Relaxed surfaces of TaON (P21/c)

Miller indices refer to the conventional cell with roughly a = 5.0 Å, b = 5.0 Å, c = 5.2 Å, beta = 99.6°. A slab's termination, or an adsorbate's site, needn't be the most stable one. Unless it was free, the lattice is the bulk crystal's, which may come from another functional.

A (011) slab (12 N, 12 O and 12 Ta atoms), relaxed in r2SCAN:
36
Lattice="4.9718 0 0 0.8687 7.1756 0 0 0 24.4227" pbc="T T F"
O 5.771 7.157 7.524
N 2.43 2.589 7.608
N 3.207 6.083 7.675
Ta 3.654 4.126 8.028
Ta 3.269 0.716 8.079
O 5.512 4.616 8.511
O 4.583 2.348 8.678
Ta 1.706 6.237 9.092
Ta 1.324 2.817 9.449
N 1.771 0.857 9.507
N 2.754 4.39 9.645
O 4.928 7.096 9.821
O 5.014 3.49 11.04
N 2.22 6.182 11.213
Ta 2.802 0.505 11.334
N 2.315 2.503 11.312
Ta 3.285 4.398 11.672
O 4.566 1.053 12.205
O 4.509 5.9 12.218
Ta 0.818 2.555 12.751
N 1.788 4.45 13.111
Ta 1.301 6.448 13.089
N 1.883 0.771 13.209
O 4.061 3.463 13.383
O 5.016 7.032 14.601
N 1.349 2.563 14.778
N 2.332 6.097 14.916
Ta 2.779 4.136 14.974
Ta 2.397 0.716 15.331
O 4.492 4.605 15.744
O 3.563 2.337 15.912
Ta 0.834 6.237 16.343
Ta 0.45 2.828 16.395
N 0.896 0.87 16.748
N 1.673 4.364 16.814
O 4.172 6.972 16.899
